Relaxed structures: Cmcm BaPd(010) on Pm-3n Nb3Sn(110)

6 cells of BaPd(010) on 3 of Nb3Sn(110), with [001] along [1-11]; the film is strained by −0.6% and −1.7% in the plane and +1.7% along its normal. The learned potential PET-MAD placed the film on the substrate, for up to three pairs of terminations. DFT then relaxed up to 6 Å on each side of the interface, with the rest of the substrate held and the rest of the film rigid, and the same atoms of each slab alone.

The interface (24 Ba, 72 Nb, 24 Pd and 24 Sn atoms), relaxed in r2SCAN+rVV10:
144
Lattice="5.2912 7.4828 0 -10.5823 7.4828 0 0 0 38.4" pbc="T T F"
Sn -2.65 3.77 6.646
Sn 2.641 3.77 6.646
Sn -5.291 7.459 6.64
Sn 0.001 7.459 6.64
Sn -2.65 11.253 6.646
Sn -5.291 14.942 6.64
Nb -5.297 4.586 7.554
Nb -0.006 4.586 7.554
Nb -7.937 6.643 7.555
Nb -2.646 6.643 7.555
Nb 2.645 6.643 7.555
Nb -5.297 12.069 7.554
Nb -1.321 1.873 8.494
Nb 1.32 1.871 8.497
Nb -6.612 9.356 8.494
Nb -3.971 9.354 8.497
Nb -1.321 9.356 8.494
Nb 1.32 9.354 8.497
Nb -2.648 4.749 9.395
Nb 2.643 4.749 9.395
Nb -5.295 6.478 9.39
Nb -0.004 6.478 9.39
Nb -2.648 12.232 9.395
Nb -5.295 13.961 9.39
Sn -0.003 3.731 10.366
Sn -7.936 7.495 10.366
Sn -2.645 7.495 10.366
Sn 2.646 7.495 10.366
Sn -5.294 11.214 10.366
Sn -0.003 11.214 10.366
Nb -0.001 0.929 11.246
Nb -2.649 2.816 11.245
Nb -5.292 8.412 11.246
Nb -0.001 8.412 11.246
Nb -7.94 10.299 11.245
Nb -2.649 10.299 11.245
Nb -6.614 5.612 12.205
Nb -3.968 5.612 12.205
Nb -1.323 5.612 12.205
Nb 1.323 5.612 12.205
Nb 3.968 5.612 12.205
Nb -3.968 13.095 12.205
Nb 0 2.806 13.141
Nb -7.937 8.418 13.141
Nb -2.646 8.418 13.141
Nb 2.646 8.418 13.141
Nb -5.291 10.289 13.141
Nb 0 10.289 13.141
Sn 0 0 14.076
Sn -2.646 3.741 14.076
Sn 2.646 3.741 14.076
Sn -5.291 7.483 14.076
Sn 0 7.483 14.076
Sn -2.646 11.224 14.076
Nb -5.291 4.677 15.011
Nb 0 4.677 15.011
Nb -7.937 6.547 15.011
Nb -2.646 6.548 15.011
Nb 2.646 6.548 15.011
Nb -5.291 12.16 15.011
Nb -1.327 1.87 15.921
Nb 1.324 1.87 15.918
Nb -6.614 9.353 15.925
Nb -3.969 9.353 15.918
Nb -1.318 9.353 15.921
Nb 1.323 9.353 15.91
Nb -2.609 4.689 16.916
Nb 2.64 4.663 16.915
Nb -0.036 6.534 16.916
Nb -5.285 6.56 16.913
Nb -2.64 12.173 16.906
Nb -5.297 14.016 16.905
Sn -5.279 3.733 17.731
Sn -7.913 7.539 17.73
Sn 2.633 7.491 17.733
Sn -5.314 11.167 17.729
Sn 0.039 3.671 17.767
Sn -2.683 7.553 17.767
Nb 0.058 0.934 18.903
Nb -2.669 2.748 18.878
Nb 0.024 8.475 18.875
Nb -2.706 10.287 18.905
Nb -5.322 8.476 18.971
Nb -7.905 10.229 18.973
Nb -1.323 5.611 19.422
Nb -3.966 13.093 19.399
Nb 3.887 5.537 19.543
Nb -6.532 5.686 19.546
Nb -3.912 5.596 19.658
Nb 1.266 5.629 19.665
Nb -0.349 2.891 20.541
Nb 2.961 8.186 20.459
Nb -2.284 8.32 20.542
Nb -0.316 10.519 20.454
Nb -7.937 8.059 20.557
Nb -5.304 10.645 20.556
Pd -4.674 4.904 22.227
Pd 2.026 6.327 22.242
Ba 2.243 3.305 22.589
Ba -4.896 7.915 22.583
Ba -2.462 11.883 22.649
Ba -5.476 14.279 22.646
Ba -1.325 5.598 22.676
Ba 1.311 9.353 22.8
Pd -0.889 2.408 23.129
Pd -1.771 8.784 23.14
Pd -7.895 7.646 23.273
Pd -5.34 11.043 23.28
Pd -2.993 6.946 25.049
Pd 3.101 8.045 24.973
Pd -0.489 10.609 25.01
Pd 0.32 4.229 25.06
Pd -6.624 9.34 25.062
Pd -3.981 13.071 25.179
Ba -2.701 3.753 25.828
Ba 3.478 4.988 25.815
Ba -6.144 6.201 25.808
Ba 0.035 7.429 25.823
Ba 0.868 1.24 25.856
Ba -3.537 9.941 25.863
Ba 0.43 4.344 28.467
Ba -3.097 6.839 28.467
Ba 3.076 8.086 28.467
Ba -6.625 9.333 28.467
Ba -0.452 10.58 28.467
Ba -3.979 13.074 28.467
Pd -2.653 3.725 29.31
Pd -6.18 6.219 29.31
Pd -0.007 7.466 29.31
Pd -9.708 8.714 29.31
Pd -3.535 9.961 29.31
Pd -7.062 12.455 29.31
Pd -1.326 5.598 30.854
Pd -4.854 8.092 30.854
Pd 1.319 9.339 30.854
Pd -8.381 10.586 30.854
Pd -2.208 11.833 30.854
Pd -5.736 14.328 30.854
Ba -0.886 2.48 31.83
Ba -4.413 4.975 31.83
Ba 1.76 6.222 31.83
Ba -7.941 7.469 31.83
Ba -1.768 8.716 31.83
Ba -5.295 11.21 31.83

The strained slab of Cmcm BaPd(010) alone (24 Ba and 24 Pd atoms), relaxed in r2SCAN+rVV10:
48
Lattice="5.2912 7.4828 0 -10.5823 7.4828 0 0 0 22.4" pbc="T T F"
Ba -1.332 5.589 6.532
Ba 4.834 6.842 6.531
Ba -4.869 8.073 6.535
Ba 1.309 9.33 6.534
Ba -8.388 10.578 6.535
Ba -2.225 11.816 6.531
Pd -0.895 2.472 7.51
Pd -4.426 4.962 7.514
Pd 1.75 6.209 7.515
Pd -7.948 7.458 7.513
Pd -1.779 8.703 7.51
Pd -5.298 11.203 7.509
Pd 0.428 4.336 9.062
Pd -3.1 6.832 9.057
Pd 3.074 8.082 9.059
Pd -6.622 9.332 9.057
Pd -0.458 10.57 9.061
Pd -3.983 13.073 9.058
Ba -2.659 3.714 9.891
Ba -6.184 6.209 9.892
Ba -0.011 7.458 9.892
Ba -9.71 8.703 9.89
Ba -3.541 9.95 9.892
Ba -7.066 12.446 9.89
Ba 0.427 4.336 12.506
Ba -3.101 6.83 12.506
Ba 3.072 8.078 12.506
Ba -6.628 9.325 12.506
Ba -0.455 10.572 12.506
Ba -3.983 13.066 12.506
Pd -2.656 3.717 13.349
Pd -6.184 6.211 13.349
Pd -0.011 7.458 13.349
Pd -9.711 8.705 13.349
Pd -3.538 9.953 13.349
Pd -7.066 12.447 13.349
Pd -1.33 5.59 14.893
Pd -4.857 8.084 14.893
Pd 1.316 9.331 14.893
Pd -8.385 10.578 14.893
Pd -2.212 11.825 14.893
Pd -5.739 14.319 14.893
Ba -0.889 2.472 15.869
Ba -4.417 4.966 15.869
Ba 1.756 6.214 15.869
Ba -7.944 7.461 15.869
Ba -1.771 8.708 15.869
Ba -5.299 11.202 15.869

The interface (24 Ba, 72 Nb, 24 Pd and 24 Sn atoms), relaxed in r2SCAN+rVV10:
144
Lattice="5.2912 7.4828 0 -10.5823 7.4828 0 0 0 38.4" pbc="T T F"
Nb -5.295 4.546 6.571
Nb -0.003 4.546 6.571
Nb -7.939 6.701 6.574
Nb -2.647 6.701 6.574
Nb 2.644 6.701 6.574
Nb -5.295 12.029 6.571
Nb -1.334 1.878 7.48
Nb -9.257 9.35 7.483
Nb -3.966 9.35 7.483
Nb 1.325 9.35 7.483
Nb -6.625 9.361 7.48
Nb -1.334 9.361 7.48
Nb -2.645 4.749 8.105
Nb 2.646 4.749 8.105
Nb -5.289 6.484 8.105
Nb 0.002 6.484 8.105
Nb -2.645 12.232 8.105
Nb -5.289 13.966 8.105
Sn -5.29 3.761 9.291
Sn 0.001 3.761 9.291
Sn -7.932 7.462 9.296
Sn -2.641 7.462 9.296
Sn 2.65 7.462 9.296
Sn -5.29 11.244 9.291
Nb 0.003 0.925 10.068
Nb -2.646 2.818 10.066
Nb -5.288 8.408 10.068
Nb 0.003 8.408 10.068
Nb -7.937 10.301 10.066
Nb -2.646 10.301 10.066
Nb -6.611 5.61 11.087
Nb -3.965 5.612 11.087
Nb -1.32 5.61 11.087
Nb 1.326 5.612 11.087
Nb -6.611 13.093 11.087
Nb -3.965 13.095 11.087
Nb 0 2.806 11.993
Nb -7.937 8.418 11.993
Nb -2.646 8.418 11.993
Nb 2.646 8.418 11.993
Nb -5.291 10.289 11.993
Nb 0 10.289 11.993
Sn 0 0 12.928
Sn -2.646 3.741 12.928
Sn 2.646 3.741 12.928
Sn -5.291 7.483 12.928
Sn 0 7.483 12.928
Sn -2.646 11.224 12.928
Nb -5.291 4.677 13.864
Nb 0 4.677 13.864
Nb -7.937 6.547 13.864
Nb -2.646 6.548 13.864
Nb 2.646 6.548 13.864
Nb -5.291 12.16 13.864
Nb -1.323 1.871 14.799
Nb 1.323 1.871 14.799
Nb -6.614 9.354 14.799
Nb -3.968 9.354 14.799
Nb -1.323 9.354 14.799
Nb 1.323 9.354 14.799
Nb -2.643 4.697 15.757
Nb 2.627 4.665 15.764
Nb -0.005 6.525 15.756
Nb -5.275 6.56 15.764
Nb -2.641 12.146 15.759
Nb -5.298 14.044 15.759
Sn -0.007 3.728 16.632
Sn -5.285 3.784 16.646
Sn 2.638 7.44 16.646
Sn -7.925 7.45 16.631
Sn -2.639 7.495 16.632
Sn -5.303 11.256 16.631
Nb -2.658 2.71 17.555
Nb -5.282 8.502 17.639
Nb 0.012 8.513 17.552
Nb -7.945 10.204 17.638
Nb -0.005 0.96 17.66
Nb -2.641 10.264 17.66
Nb -1.325 5.61 18.49
Nb 1.33 5.559 18.546
Nb -3.979 5.663 18.547
Nb 3.923 5.572 18.573
Nb -6.572 5.65 18.575
Nb -3.97 13.094 18.599
Nb 0.031 2.834 19.363
Nb -8.035 8.244 19.392
Nb 2.603 8.293 19.446
Nb -2.688 8.389 19.364
Nb 0.035 10.411 19.446
Nb -5.204 10.463 19.391
Sn -2.603 3.637 20.215
Sn -0.053 7.584 20.209
Sn 5.15 7.422 20.515
Sn -5.288 7.712 20.457
Sn -7.952 10.996 20.455
Sn -2.512 11.279 20.515
Pd 1.308 9.341 22.035
Ba -4.673 4.992 22.506
Ba 2.009 6.235 22.509
Ba -7.971 7.353 22.619
Ba -5.267 11.342 22.616
Ba -0.591 2.705 22.74
Ba -2.055 8.501 22.743
Pd 4.923 6.973 23.37
Pd -5.019 8.065 23.357
Pd -8.218 10.64 23.352
Pd -2.29 11.722 23.371
Pd -1.378 5.554 24.326
Pd -3.051 3.237 24.451
Pd 0.327 7.877 24.525
Pd -6.264 6.172 25.091
Pd -9.613 8.769 25.141
Pd -3.628 9.931 25.139
Pd -6.977 12.529 25.086
Ba 3.127 8.139 25.845
Ba -0.494 10.557 25.842
Ba -6.623 9.351 25.931
Ba 0.615 4.383 26.01
Ba -3.271 6.851 26.018
Ba -3.975 13.092 25.99
Ba 0.875 1.245 28.536
Ba -2.652 3.74 28.536
Ba 3.521 4.987 28.536
Ba -6.18 6.234 28.536
Ba -0.007 7.481 28.536
Ba -3.534 9.975 28.536
Pd 0.438 4.367 29.379
Pd -3.09 6.862 29.379
Pd 3.083 8.109 29.379
Pd -6.617 9.356 29.379
Pd -0.444 10.603 29.379
Pd -3.972 13.097 29.379
Pd -0.881 2.499 30.923
Pd -4.409 4.993 30.923
Pd 1.764 6.24 30.923
Pd -7.936 7.487 30.923
Pd -1.763 8.734 30.923
Pd -5.291 11.229 30.923
Ba 2.205 3.123 31.899
Ba -1.323 5.617 31.899
Ba 4.85 6.864 31.899
Ba -4.85 8.111 31.899
Ba 1.323 9.358 31.899
Ba -2.205 11.853 31.899

The interface (24 Ba, 72 Nb, 24 Pd and 24 Sn atoms), relaxed in r2SCAN+rVV10:
144
Lattice="5.2912 7.4828 0 -10.5823 7.4828 0 0 0 40.32" pbc="T T F"
Sn -5.291 7.468 7.183
Sn 0 7.468 7.183
Sn -5.291 14.951 7.183
Nb -5.287 4.641 8.227
Nb 0.004 4.641 8.227
Nb -7.938 6.739 8.171
Nb -2.646 6.739 8.171
Nb 2.645 6.74 8.171
Nb -5.287 12.124 8.227
Nb -1.318 1.856 9.109
Nb -9.265 9.336 9.11
Nb -6.609 9.339 9.109
Nb -3.974 9.336 9.11
Nb -1.318 9.339 9.109
Nb 1.317 9.336 9.11
Nb -2.647 4.736 9.804
Nb 2.644 4.736 9.804
Nb -2.647 12.219 9.804
Nb -5.294 6.48 9.939
Nb -0.002 6.48 9.939
Nb -5.294 13.963 9.939
Sn -5.292 3.742 10.961
Sn -0.001 3.742 10.961
Sn -7.937 7.477 10.958
Sn -2.646 7.477 10.958
Sn 2.645 7.477 10.958
Sn -5.292 11.225 10.961
Nb 0 0.944 11.8
Nb -2.648 2.832 11.78
Nb -5.292 8.427 11.8
Nb 0 8.427 11.8
Nb -7.939 10.315 11.78
Nb -2.648 10.315 11.78
Nb -6.614 5.612 12.768
Nb -3.968 5.612 12.768
Nb -1.323 5.612 12.768
Nb 1.323 5.612 12.768
Nb 3.968 5.612 12.768
Nb -3.968 13.095 12.768
Nb 0 2.806 13.703
Nb -7.937 8.418 13.703
Nb -2.646 8.418 13.703
Nb 2.646 8.418 13.703
Nb -5.291 10.289 13.703
Nb 0 10.289 13.703
Sn 0 0 14.639
Sn -2.646 3.741 14.639
Sn 2.646 3.741 14.639
Sn -5.291 7.483 14.639
Sn 0 7.483 14.639
Sn -2.646 11.224 14.639
Nb -5.291 4.677 15.574
Nb 0 4.677 15.574
Nb -7.937 6.547 15.574
Nb -2.646 6.548 15.574
Nb 2.646 6.548 15.574
Nb -5.291 12.16 15.574
Nb -1.327 1.872 16.48
Nb 1.303 1.887 16.503
Nb -1.321 9.343 16.502
Nb -6.618 9.356 16.501
Nb -3.989 9.368 16.507
Nb 1.294 9.374 16.486
Nb -2.682 4.729 17.454
Nb 2.589 4.671 17.476
Nb -0.046 6.545 17.467
Nb -5.31 6.586 17.465
Nb -2.702 12.188 17.478
Nb -5.32 14.014 17.457
Sn -5.319 3.782 18.309
Sn -0.034 3.758 18.346
Sn -7.963 7.525 18.335
Sn 2.594 7.476 18.29
Sn -2.671 7.527 18.354
Sn -5.338 11.204 18.355
Nb -0.08 1.007 19.331
Nb -2.684 2.748 19.288
Nb -0.038 8.527 19.385
Nb -7.958 10.236 19.392
Nb -2.638 10.273 19.369
Nb -5.28 8.5 19.473
Nb -3.92 5.616 20.187
Nb 1.318 5.588 20.246
Nb -6.526 5.744 20.154
Nb -1.285 5.671 20.224
Nb 3.989 5.673 20.158
Nb -3.957 13.059 20.157
Nb 2.1 8.349 20.979
Nb 0.092 2.977 21.122
Nb -8.709 8.259 21.1
Nb 0.12 10.656 21.079
Nb -3.096 8.429 21.151
Nb -5.13 10.582 21.189
Sn -2.523 3.588 22.012
Sn -7.78 11.272 22.131
Sn -2.389 11.403 22.077
Pd 1.04 1.69 23.528
Ba -6.638 8.212 23.588
Pd -3.83 9.62 23.627
Ba 3.254 7.636 23.776
Ba -0.715 8.942 23.877
Ba -4.659 12.945 23.851
Ba -3.839 6.01 23.951
Ba 0.021 4.634 24.051
Pd -3.208 2.911 24.491
Pd -6.811 5.033 24.461
Pd -7.523 11.661 24.753
Pd -2.928 10.802 25.995
Pd -0.64 6.721 26.162
Pd -8.864 9.656 26.156
Pd -2.189 4.571 26.396
Pd -5.696 6.912 26.4
Pd 1.207 8.595 26.354
Pd 4.198 5.991 26.501
Ba -5.837 10.257 26.924
Ba -1.222 1.696 27.14
Ba -5.168 3.93 27.133
Ba -8.571 6.586 27.16
Ba 1.403 5.203 27.449
Ba -2.786 7.991 27.361
Ba -1.931 4.7 29.804
Ba -5.458 7.195 29.804
Ba 0.715 8.442 29.804
Ba -8.986 9.689 29.804
Ba -2.813 10.936 29.804
Ba -6.34 13.43 29.804
Pd -1.487 1.587 30.647
Pd -5.014 4.081 30.647
Pd 1.159 5.328 30.647
Pd -8.541 6.575 30.647
Pd -2.368 7.822 30.647
Pd -5.896 10.317 30.647
Pd -0.16 3.459 32.191
Pd -3.687 5.954 32.191
Pd 2.486 7.201 32.191
Pd -7.215 8.448 32.191
Pd -1.042 9.695 32.191
Pd -4.569 12.189 32.191
Ba -3.247 2.836 33.167
Ba -6.774 5.33 33.167
Ba -0.601 6.578 33.167
Ba -10.302 7.825 33.167
Ba -4.129 9.072 33.167
Ba -7.656 11.566 33.167
